Relaxed structures from a DFT study of interstitial Pt at the coherent twin boundary on (111) in Ge (Fd-3m)

They can include metastable forms, forms that only their symmetry keeps from distorting, and reference structures, such as a clean host or a free molecule. Many lattices were held, and may come from another functional. Learned potentials proposed many of the starting structures, and made any amorphous part.

A periodic cell with the fault and a point defect at one site (240 Ge and 1 Pt atoms), relaxed in r2SCAN:
241
Lattice="12.0491 -6.9566 0 0 13.9131 0 0 0 32.8123" pbc="T T T"
Ge 9.994 -3.509 0.003
Ge 5.976 3.45 0.004
Ge 1.959 10.409 0.002
Pt 3.003 1.743 1.221
Ge 6.036 -3.475 2.449
Ge 0.053 0.03 2.432
Ge 8.081 0.031 2.435
Ge 10.06 3.5 2.449
Ge 0.008 6.964 2.449
Ge 4.068 6.983 2.434
Ge 8.061 6.961 2.449
Ge 10.022 -3.478 2.462
Ge 4.078 -0.107 2.52
Ge 6.051 3.493 2.472
Ge 1.947 3.586 2.527
Ge 1.999 10.417 2.462
Ge 12.032 -4.613 3.291
Ge 6.122 -1.166 3.283
Ge 10.061 -1.159 3.272
Ge 8.063 2.342 3.274
Ge 12.043 2.317 3.275
Ge 6.06 5.81 3.274
Ge 10.085 5.822 3.259
Ge 2.052 5.885 3.283
Ge 4.027 9.292 3.271
Ge 8.028 9.27 3.276
Ge 2.021 12.726 3.289
Ge 4.088 2.356 3.386
Ge 12.025 -4.637 5.741
Ge 6.039 -1.161 5.738
Ge 10.041 -1.162 5.729
Ge 8.032 2.321 5.729
Ge 12.04 2.316 5.732
Ge 2.014 5.81 5.738
Ge 6.026 5.795 5.729
Ge 10.046 5.8 5.72
Ge 4.014 9.276 5.729
Ge 8.026 9.269 5.732
Ge 1.998 12.733 5.74
Ge 3.989 2.302 5.805
Ge 4.023 -2.318 6.55
Ge 0.004 4.642 6.55
Ge 8.039 4.641 6.547
Ge 8.04 -2.328 6.561
Ge 1.972 1.138 6.564
Ge 6.03 1.156 6.564
Ge 10.036 1.156 6.555
Ge 4.016 4.644 6.563
Ge 12.039 4.63 6.562
Ge 2.004 8.126 6.561
Ge 6.02 8.114 6.555
Ge 10.029 8.11 6.563
Ge 4.022 -2.317 9.029
Ge 8.039 -2.321 9.037
Ge 2.003 1.156 9.04
Ge 6.033 1.159 9.04
Ge 10.042 1.158 9.033
Ge 0.005 4.641 9.03
Ge 4.02 4.645 9.039
Ge 8.036 4.64 9.028
Ge 12.046 4.636 9.038
Ge 2.01 8.123 9.037
Ge 6.024 8.117 9.033
Ge 10.038 8.114 9.039
Ge 4.017 2.319 9.849
Ge 12.046 -4.635 9.854
Ge 6.029 -1.161 9.855
Ge 10.045 -1.159 9.855
Ge 8.037 2.322 9.856
Ge 12.047 2.318 9.857
Ge 2.009 5.801 9.855
Ge 6.029 5.799 9.855
Ge 10.04 5.796 9.858
Ge 4.018 9.279 9.855
Ge 8.031 9.274 9.857
Ge 2.009 12.749 9.854
Ge 8.033 -4.638 12.31
Ge 2.01 -1.161 12.308
Ge 6.027 -1.16 12.309
Ge 10.044 -1.159 12.309
Ge 0 2.321 12.308
Ge 4.017 2.319 12.304
Ge 8.036 2.321 12.309
Ge 2.009 5.799 12.308
Ge 6.029 5.798 12.309
Ge 10.042 5.797 12.311
Ge 0.001 9.275 12.31
Ge 4.019 9.277 12.309
Ge 6.025 -3.478 13.126
Ge 10.041 -3.478 13.125
Ge 0.002 0 13.122
Ge 4.017 0 13.123
Ge 8.034 0.001 13.123
Ge 2.009 3.479 13.123
Ge 6.025 3.478 13.122
Ge 10.043 3.479 13.127
Ge 0.001 6.956 13.126
Ge 4.018 6.957 13.123
Ge 8.034 6.957 13.127
Ge 2.009 10.434 13.125
Ge 6.025 -3.478 15.582
Ge 10.041 -3.478 15.581
Ge 0.002 0 15.579
Ge 4.018 0 15.58
Ge 8.034 0.001 15.579
Ge 2.009 3.478 15.58
Ge 6.025 3.478 15.579
Ge 10.043 3.479 15.582
Ge 0.001 6.956 15.582
Ge 4.018 6.957 15.579
Ge 8.034 6.957 15.582
Ge 2.009 10.434 15.581
Ge 10.042 -5.797 16.397
Ge 4.016 -2.319 16.397
Ge 8.033 -2.318 16.397
Ge 2.009 1.159 16.396
Ge 6.025 1.159 16.396
Ge 10.041 1.159 16.396
Ge 0 4.637 16.397
Ge 4.017 4.638 16.396
Ge 8.033 4.637 16.396
Ge 2.009 8.115 16.397
Ge 6.025 8.116 16.396
Ge 0.001 11.595 16.397
Ge 10.043 -5.797 18.853
Ge 4.017 -2.319 18.853
Ge 8.034 -2.318 18.853
Ge 2.009 1.16 18.853
Ge 6.025 1.159 18.853
Ge 10.042 1.159 18.852
Ge 0.001 4.637 18.853
Ge 4.017 4.638 18.853
Ge 8.033 4.637 18.853
Ge 2.01 8.115 18.853
Ge 6.025 8.116 18.852
Ge 0.002 11.595 18.853
Ge 8.033 -4.638 19.667
Ge 2.009 -1.159 19.67
Ge 6.024 -1.16 19.669
Ge 10.041 -1.159 19.669
Ge 0.001 2.318 19.67
Ge 4.016 2.318 19.669
Ge 8.034 2.318 19.668
Ge 2.008 5.796 19.669
Ge 6.025 5.797 19.668
Ge 10.041 5.797 19.667
Ge 0 9.275 19.667
Ge 4.017 9.275 19.668
Ge 8.033 -4.637 22.12
Ge 2.009 -1.159 22.124
Ge 6.024 -1.16 22.123
Ge 10.041 -1.158 22.122
Ge 0.001 2.319 22.124
Ge 4.018 2.319 22.124
Ge 8.036 2.318 22.121
Ge 2.008 5.796 22.122
Ge 6.026 5.799 22.121
Ge 10.042 5.797 22.12
Ge 0.001 9.274 22.12
Ge 4.018 9.274 22.122
Ge 6.025 -3.479 22.943
Ge 10.04 -3.478 22.939
Ge 4.017 0 22.945
Ge 8.031 0 22.942
Ge 2.009 3.478 22.945
Ge 6.027 3.479 22.938
Ge 10.043 3.478 22.941
Ge 0 6.956 22.943
Ge 4.016 6.954 22.942
Ge 8.035 6.957 22.94
Ge 12.048 6.955 22.943
Ge 2.009 10.432 22.938
Ge 10.038 -3.476 25.414
Ge 4.016 -0.001 25.423
Ge 8.028 0 25.419
Ge 12.047 0 25.421
Ge 2.007 3.477 25.423
Ge 6.032 3.481 25.413
Ge 10.045 3.478 25.417
Ge 4.015 6.951 25.419
Ge 8.036 6.958 25.417
Ge 12.046 6.954 25.421
Ge 2.01 10.429 25.414
Ge 6.024 10.432 25.421
Ge 8.035 -4.636 26.241
Ge 12.043 -4.637 26.234
Ge 6.023 -1.163 26.245
Ge 10.036 -1.157 26.237
Ge 4.025 2.323 26.233
Ge 8.039 2.321 26.236
Ge 2.005 5.796 26.245
Ge 6.03 5.8 26.235
Ge 10.039 5.795 26.246
Ge 0.003 9.275 26.241
Ge 4.017 9.269 26.237
Ge 2.007 12.747 26.234
Ge 8.039 -4.635 28.696
Ge 12.045 -4.634 28.688
Ge 6.023 -1.164 28.701
Ge 10.035 -1.152 28.69
Ge 4.054 2.34 28.685
Ge 8.045 2.324 28.688
Ge 2.004 5.797 28.701
Ge 6.036 5.804 28.688
Ge 10.037 5.794 28.703
Ge 0.006 9.278 28.696
Ge 4.021 9.266 28.69
Ge 2.01 12.747 28.687
Ge 2.038 1.175 29.438
Ge 10.043 -5.799 29.517
Ge 8.034 -2.318 29.518
Ge 12.037 -2.317 29.509
Ge 6.048 1.159 29.506
Ge 10.048 1.165 29.514
Ge 8.03 4.635 29.527
Ge 4.029 4.658 29.505
Ge 2.011 8.116 29.518
Ge 6.034 8.119 29.514
Ge 0 11.596 29.517
Ge 4.012 11.582 29.509
Ge 1.942 1.121 31.86
Ge 8.014 -2.32 31.978
Ge 11.954 -2.313 31.967
Ge 6.045 1.137 31.96
Ge 10.047 1.165 31.973
Ge 7.993 4.614 31.99
Ge 12.016 4.625 31.976
Ge 4.007 4.667 31.958
Ge 1.999 8.1 31.978
Ge 6.033 8.119 31.973
Ge 10.014 8.093 31.976
Ge 3.975 11.51 31.967
Ge 4.079 -0.103 32.729
Ge 1.949 3.587 32.724
Ge 8.054 0 32.788
Ge 12.039 -0.003 32.801
Ge 10.015 3.474 32.801
Ge 8.016 6.936 32.801
Ge 12.026 6.943 32.776
Ge 4.027 6.975 32.787
Ge 6.017 10.427 32.801

A periodic cell with the fault and a point defect at one site (240 Ge and 1 Pt atoms), relaxed in r2SCAN:
241
Lattice="12.0491 -6.9566 0 0 13.9131 0 0 0 32.8123" pbc="T T T"
Ge 10.044 -3.422 0.004
Ge 6.023 3.535 0.003
Ge 2.009 10.492 0.006
Pt 2.007 0.005 1.222
Ge 8.036 -0.01 2.45
Ge 2.008 3.421 2.433
Ge 10.043 3.423 2.435
Ge 0.008 6.932 2.449
Ge 4.007 6.932 2.45
Ge 8.028 6.947 2.449
Ge 6.022 10.38 2.436
Ge 10.03 -3.46 2.463
Ge 4.137 0.002 2.527
Ge 6.035 3.496 2.463
Ge 11.927 6.959 2.528
Ge 2.007 10.407 2.474
Ge 12.02 -4.631 3.292
Ge 6.079 -1.237 3.283
Ge 10.043 -1.151 3.277
Ge 4.047 2.326 3.291
Ge 8.025 2.304 3.272
Ge 9.987 5.721 3.282
Ge 2.008 5.752 3.259
Ge 6.023 5.806 3.277
Ge 0.005 9.241 3.274
Ge 4.011 9.241 3.274
Ge 8.042 9.261 3.272
Ge 2.007 12.676 3.39
Ge 8.033 -4.635 5.73
Ge 12.036 -4.616 5.742
Ge 6.032 -1.17 5.738
Ge 10.042 -1.15 5.733
Ge 4.027 2.34 5.742
Ge 8.03 2.321 5.73
Ge 2.007 5.793 5.72
Ge 6.022 5.806 5.733
Ge 10.031 5.787 5.737
Ge 0 9.277 5.73
Ge 4.013 9.276 5.73
Ge 2.008 -1.126 5.808
Ge 2.008 8.112 6.548
Ge 4.022 -2.32 6.564
Ge 8.043 -2.318 6.561
Ge 2.008 1.204 6.565
Ge 6.026 1.156 6.55
Ge 10.04 1.167 6.555
Ge 8.022 4.638 6.561
Ge 12.043 4.638 6.564
Ge -0.001 4.653 6.564
Ge 4.017 4.653 6.564
Ge 6.025 8.123 6.555
Ge 10.038 8.113 6.55
Ge 8.037 -2.321 9.038
Ge 12.048 -2.312 9.039
Ge 2.008 1.169 9.041
Ge 6.025 1.156 9.03
Ge 10.039 1.162 9.033
Ge 4.016 4.644 9.039
Ge 8.028 4.636 9.038
Ge 12.044 4.633 9.04
Ge 2.008 8.115 9.028
Ge 6.025 8.118 9.033
Ge 10.039 8.113 9.03
Ge 4.021 11.589 9.041
Ge 2.007 -1.159 9.849
Ge 12.043 -4.635 9.855
Ge 6.026 -1.161 9.856
Ge 10.039 -1.156 9.858
Ge 4.019 2.322 9.855
Ge 8.029 2.317 9.856
Ge 2.007 5.799 9.859
Ge 6.023 5.8 9.858
Ge 10.036 5.795 9.856
Ge -0.001 9.271 9.856
Ge 4.014 9.271 9.856
Ge 8.033 9.273 9.855
Ge 8.034 -4.637 12.309
Ge 12.047 -4.635 12.308
Ge 2.009 -1.157 12.304
Ge 6.026 -1.158 12.309
Ge 10.04 -1.156 12.311
Ge 4.019 2.321 12.309
Ge 8.032 2.32 12.309
Ge 2.008 5.799 12.311
Ge 6.025 5.8 12.311
Ge 10.04 5.799 12.309
Ge 0.001 9.275 12.31
Ge 4.016 9.274 12.309
Ge 6.024 -3.478 13.123
Ge 10.039 -3.476 13.125
Ge -0.001 0.001 13.123
Ge 4.016 0.001 13.123
Ge 8.032 0.001 13.127
Ge 2.008 3.479 13.123
Ge 6.025 3.48 13.126
Ge 10.041 3.479 13.123
Ge -0.001 6.957 13.128
Ge 4.016 6.957 13.128
Ge 8.032 6.958 13.127
Ge 2.008 10.437 13.123
Ge 6.025 -3.477 15.579
Ge 10.041 -3.477 15.581
Ge 0 0.001 15.58
Ge 4.017 0.001 15.58
Ge 8.033 0.001 15.583
Ge 2.008 3.479 15.58
Ge 6.025 3.48 15.582
Ge 10.042 3.479 15.58
Ge 0 6.957 15.583
Ge 4.017 6.957 15.583
Ge 8.033 6.958 15.582
Ge 2.009 10.436 15.58
Ge 10.041 -5.796 16.398
Ge 4.016 -2.318 16.397
Ge 8.032 -2.318 16.398
Ge 2.008 1.16 16.397
Ge 6.024 1.161 16.398
Ge 10.041 1.16 16.397
Ge 0 4.638 16.398
Ge 4.016 4.638 16.398
Ge 8.033 4.638 16.398
Ge 2.008 8.117 16.397
Ge 6.024 8.117 16.397
Ge 0 11.595 16.397
Ge 10.042 -5.795 18.854
Ge 4.017 -2.318 18.854
Ge 8.032 -2.318 18.854
Ge 2.009 1.16 18.854
Ge 6.025 1.161 18.854
Ge 10.041 1.161 18.852
Ge 0.001 4.638 18.854
Ge 4.017 4.638 18.854
Ge 8.034 4.638 18.854
Ge 2.009 8.118 18.853
Ge 6.025 8.117 18.852
Ge 0.001 11.595 18.854
Ge 8.032 -4.637 19.669
Ge 2.008 -1.159 19.67
Ge 6.024 -1.158 19.67
Ge 10.04 -1.159 19.667
Ge 0 2.319 19.671
Ge 4.016 2.319 19.671
Ge 8.033 2.319 19.669
Ge 2.008 5.798 19.668
Ge 6.025 5.798 19.668
Ge 10.041 5.799 19.669
Ge -0.001 9.276 19.669
Ge 4.017 9.276 19.669
Ge 8.032 -4.637 22.122
Ge 2.01 -1.159 22.125
Ge 6.026 -1.157 22.124
Ge 10.041 -1.158 22.121
Ge 0.001 2.32 22.125
Ge 4.017 2.32 22.125
Ge 8.036 2.32 22.122
Ge 2.01 5.798 22.121
Ge 6.027 5.799 22.121
Ge 10.042 5.8 22.123
Ge 0 9.275 22.122
Ge 4.019 9.275 22.122
Ge 6.024 -3.476 22.943
Ge 10.039 -3.477 22.939
Ge 0 0 22.946
Ge 4.017 0 22.946
Ge 8.034 0.001 22.944
Ge 2.008 3.48 22.944
Ge 6.027 3.48 22.939
Ge 10.042 3.481 22.943
Ge 0 6.955 22.941
Ge 4.017 6.955 22.941
Ge 8.033 6.958 22.943
Ge 2.008 10.432 22.939
Ge 6.021 -3.475 25.42
Ge 10.036 -3.477 25.414
Ge 0 0.001 25.424
Ge 4.017 0.002 25.424
Ge 8.034 0.002 25.421
Ge 2.008 3.482 25.422
Ge 6.03 3.48 25.415
Ge 10.045 3.482 25.42
Ge 0 6.953 25.418
Ge 4.018 6.953 25.418
Ge 8.032 6.959 25.421
Ge 2.009 10.427 25.414
Ge 8.029 -4.634 26.238
Ge 12.046 -4.631 26.235
Ge 6.027 -1.155 26.245
Ge 10.041 -1.161 26.241
Ge 4.022 2.326 26.235
Ge 8.039 2.323 26.238
Ge 2.01 5.801 26.246
Ge 6.027 5.796 26.241
Ge 10.041 5.801 26.245
Ge 0.001 9.271 26.236
Ge 4.018 9.27 26.236
Ge 2.01 12.745 26.234
Ge 12.043 -4.636 28.688
Ge 6.027 -1.156 28.702
Ge 10.04 -1.166 28.696
Ge 4.023 2.321 28.688
Ge 8.042 2.32 28.691
Ge 2.008 5.802 28.704
Ge 6.025 5.791 28.696
Ge 10.039 5.801 28.701
Ge -0.001 9.262 28.688
Ge 4.017 9.262 28.688
Ge 8.023 9.276 28.691
Ge 2.008 12.711 28.686
Ge 2.009 1.128 29.438
Ge 10.034 -5.786 29.511
Ge 8.033 -2.32 29.519
Ge 6.033 1.17 29.51
Ge 10.043 1.152 29.514
Ge 0.002 4.639 29.518
Ge 4.016 4.638 29.518
Ge 8.034 4.638 29.518
Ge 12.038 4.618 29.506
Ge 2.009 8.121 29.528
Ge 6.023 8.108 29.514
Ge 4.029 11.575 29.506
Ge 2.007 1.237 31.86
Ge 9.987 -5.719 31.969
Ge 4.046 -2.324 31.96
Ge 8.025 -2.302 31.979
Ge 6.076 1.237 31.968
Ge 10.042 1.152 31.973
Ge 12.02 4.632 31.96
Ge 0.005 4.673 31.976
Ge 4.011 4.673 31.977
Ge 8.041 4.655 31.979
Ge 6.022 8.109 31.973
Ge 2.008 8.162 31.991
Ge 4.137 -0.002 32.728
Ge 11.929 6.955 32.725
Ge 8.037 0.012 32.802
Ge 2.009 3.507 32.777
Ge 10.031 3.462 32.787
Ge 0.009 6.983 32.802
Ge 4.008 6.983 32.802
Ge 8.029 6.969 32.802
Ge 6.036 10.419 32.788

A periodic cell with the fault and a point defect at one site (240 Ge and 1 Pt atoms), relaxed in r2SCAN:
241
Lattice="12.0491 -6.9566 0 0 13.9131 0 0 0 32.8123" pbc="T T T"
Ge 6.027 -3.48 2.446
Ge 10.028 -3.471 2.42
Ge 0 0 2.418
Ge 4.028 0.006 2.422
Ge 8.032 0 2.443
Ge 2.019 3.486 2.421
Ge 6.021 3.476 2.446
Ge 10.04 3.465 2.422
Ge 0 6.96 2.445
Ge 4.016 6.956 2.443
Ge 8.021 6.962 2.422
Ge 2.008 10.421 2.421
Ge 2.021 -1.168 3.195
Ge 0 2.336 3.193
Ge 10.029 5.79 3.198
Ge 8.038 -4.641 3.269
Ge 6.025 -1.16 3.259
Ge 10.042 -1.159 3.259
Ge 4.011 2.315 3.27
Ge 8.032 2.319 3.259
Ge 2.008 5.798 3.259
Ge 6.024 5.796 3.259
Ge 0 9.281 3.269
Ge 4.017 9.276 3.259
Ge 12.048 -4.595 5.634
Ge 2.042 -1.18 5.638
Ge 10.009 5.779 5.642
Ge 6.026 -1.162 5.717
Ge 10.042 -1.158 5.717
Ge 4.022 2.322 5.737
Ge 8.029 2.32 5.717
Ge 12.047 2.312 5.735
Ge 2.007 5.801 5.717
Ge 6.023 5.794 5.717
Ge 4.018 9.277 5.717
Ge 8.025 9.278 5.736
Ge 10.078 -5.814 6.484
Ge 4.022 -2.32 6.542
Ge 8.036 -2.313 6.545
Ge 1.97 1.14 6.48
Ge 6.03 1.154 6.545
Ge 10.033 1.159 6.544
Ge 0.001 4.645 6.542
Ge 4.014 4.645 6.544
Ge 8.029 4.636 6.542
Ge 2.015 8.117 6.544
Ge 6.019 8.11 6.544
Ge 0.002 11.635 6.488
Pt 0.008 0.013 7.788
Ge 4.022 -2.32 9.026
Ge 8.037 -2.312 9.024
Ge 6.031 1.154 9.023
Ge 10.033 1.159 9.024
Ge 0.001 4.645 9.027
Ge 4.014 4.646 9.023
Ge 8.029 4.636 9.026
Ge 2.015 8.117 9.024
Ge 6.019 8.11 9.024
Ge 10.077 -5.813 9.085
Ge 1.972 1.141 9.089
Ge 0.002 11.634 9.081
Ge 4.023 2.323 9.831
Ge 12.047 2.311 9.833
Ge 8.024 9.278 9.832
Ge 2.042 -1.179 9.931
Ge 6.026 -1.162 9.851
Ge 10.042 -1.158 9.851
Ge 8.03 2.32 9.851
Ge -0.001 2.361 9.934
Ge 2.007 5.801 9.851
Ge 6.023 5.794 9.851
Ge 10.009 5.779 9.927
Ge 4.018 9.277 9.851
Ge 8.039 -4.641 12.299
Ge 6.026 -1.16 12.309
Ge 10.042 -1.158 12.309
Ge 4.011 2.316 12.298
Ge 8.033 2.32 12.309
Ge 2.009 5.798 12.309
Ge 6.025 5.797 12.309
Ge 0 9.282 12.299
Ge 4.018 9.276 12.309
Ge 2.021 -1.168 12.373
Ge 0 2.336 12.375
Ge 10.03 5.79 12.371
Ge 6.028 -3.48 13.122
Ge 10.029 -3.471 13.148
Ge 4.028 0.006 13.146
Ge 8.033 0 13.125
Ge 2.02 3.486 13.147
Ge 6.021 3.476 13.121
Ge 10.041 3.466 13.147
Ge 0 6.96 13.122
Ge 4.017 6.957 13.125
Ge 8.022 6.962 13.146
Ge 2.008 10.421 13.147
Ge 0 0 13.151
Ge 6.026 -3.478 15.583
Ge 10.032 -3.473 15.601
Ge 0 0 15.602
Ge 4.026 0.006 15.599
Ge 8.034 0 15.585
Ge 2.018 3.483 15.6
Ge 6.024 3.478 15.583
Ge 10.042 3.469 15.6
Ge 0.001 6.958 15.583
Ge 4.017 6.957 15.585
Ge 8.025 6.962 15.599
Ge 2.008 10.425 15.6
Ge 10.037 -5.795 16.411
Ge 4.017 -2.32 16.403
Ge 8.026 -2.315 16.412
Ge 2.012 1.161 16.41
Ge 6.031 1.163 16.412
Ge 10.041 1.152 16.412
Ge 0 4.638 16.403
Ge 4.023 4.642 16.412
Ge 8.032 4.637 16.403
Ge 2.008 8.108 16.412
Ge 6.018 8.12 16.411
Ge 0 11.591 16.411
Ge 10.04 -5.796 18.866
Ge 4.018 -2.319 18.861
Ge 8.03 -2.316 18.867
Ge 2.011 1.161 18.865
Ge 6.029 1.162 18.867
Ge 10.042 1.155 18.867
Ge 0.001 4.639 18.861
Ge 4.021 4.64 18.867
Ge 8.033 4.637 18.861
Ge 2.009 8.112 18.867
Ge 6.022 8.118 18.867
Ge 0.001 11.592 18.866
Ge 8.031 -4.637 19.679
Ge 2.009 -1.16 19.677
Ge 6.023 -1.158 19.681
Ge 10.041 -1.162 19.681
Ge 0 2.319 19.677
Ge 4.019 2.32 19.679
Ge 8.036 2.319 19.681
Ge 2.009 5.794 19.681
Ge 6.027 5.799 19.681
Ge 10.04 5.796 19.677
Ge 0 9.273 19.679
Ge 4.014 9.276 19.681
Ge 8.033 -4.637 22.132
Ge 2.01 -1.16 22.131
Ge 6.024 -1.158 22.134
Ge 10.042 -1.161 22.134
Ge 0.001 2.319 22.131
Ge 4.019 2.319 22.132
Ge 8.036 2.32 22.134
Ge 2.01 5.795 22.134
Ge 6.027 5.798 22.134
Ge 10.042 5.797 22.131
Ge 0.001 9.274 22.132
Ge 4.016 9.276 22.134
Ge 6.024 -3.478 22.952
Ge 10.041 -3.48 22.952
Ge 0 0 22.95
Ge 4.016 0.001 22.952
Ge 8.033 0 22.952
Ge 2.009 3.476 22.952
Ge 6.026 3.478 22.952
Ge 10.043 3.478 22.952
Ge 0 6.955 22.952
Ge 4.017 6.956 22.952
Ge 8.034 6.957 22.952
Ge 2.007 10.435 22.952
Ge 6.024 -3.479 25.427
Ge 10.041 -3.48 25.428
Ge 0 -0.001 25.428
Ge 4.015 0 25.428
Ge 8.033 -0.001 25.428
Ge 2.009 3.476 25.428
Ge 6.026 3.478 25.427
Ge 10.042 3.478 25.428
Ge 0 6.955 25.427
Ge 4.016 6.956 25.428
Ge 8.034 6.957 25.428
Ge 2.007 10.434 25.428
Ge 8.033 -4.637 26.247
Ge 2.009 -1.16 26.248
Ge 6.024 -1.159 26.246
Ge 10.042 -1.161 26.246
Ge 0.001 2.319 26.248
Ge 4.018 2.319 26.248
Ge 8.035 2.319 26.246
Ge 2.009 5.795 26.246
Ge 6.027 5.798 26.246
Ge 10.042 5.797 26.248
Ge 0.001 9.274 26.247
Ge 4.016 9.276 26.246
Ge 8.03 -4.637 28.701
Ge 2.008 -1.161 28.702
Ge 6.022 -1.159 28.699
Ge 10.04 -1.163 28.699
Ge -0.001 2.318 28.702
Ge 4.018 2.319 28.701
Ge 8.035 2.319 28.699
Ge 2.008 5.793 28.699
Ge 6.026 5.798 28.699
Ge 10.04 5.796 28.702
Ge -0.001 9.272 28.701
Ge 4.013 9.275 28.699
Ge 10.039 -5.797 29.515
Ge 4.017 -2.32 29.519
Ge 8.029 -2.317 29.513
Ge 2.01 1.16 29.515
Ge 6.028 1.161 29.513
Ge 10.041 1.155 29.513
Ge 0 4.638 29.519
Ge 4.02 4.639 29.513
Ge 8.032 4.637 29.519
Ge 2.008 8.111 29.513
Ge 6.021 8.117 29.513
Ge 0 11.592 29.515
Ge 10.037 -5.796 31.97
Ge 4.016 -2.32 31.977
Ge 8.025 -2.315 31.968
Ge 2.011 1.161 31.97
Ge 6.03 1.162 31.968
Ge 10.04 1.152 31.969
Ge -0.001 4.638 31.977
Ge 4.022 4.641 31.968
Ge 8.031 4.637 31.977
Ge 2.008 8.108 31.968
Ge 6.018 8.119 31.969
Ge -0.001 11.59 31.97
Ge 6.025 -3.479 32.796
Ge 10.032 -3.474 32.78
Ge 0 0 32.778
Ge 4.025 0.005 32.781
Ge 8.033 0 32.795
Ge 2.017 3.483 32.78
Ge 6.023 3.477 32.797
Ge 10.041 3.468 32.781
Ge 0 6.957 32.796
Ge 4.016 6.956 32.795
Ge 8.025 6.961 32.781
Ge 2.008 10.424 32.78
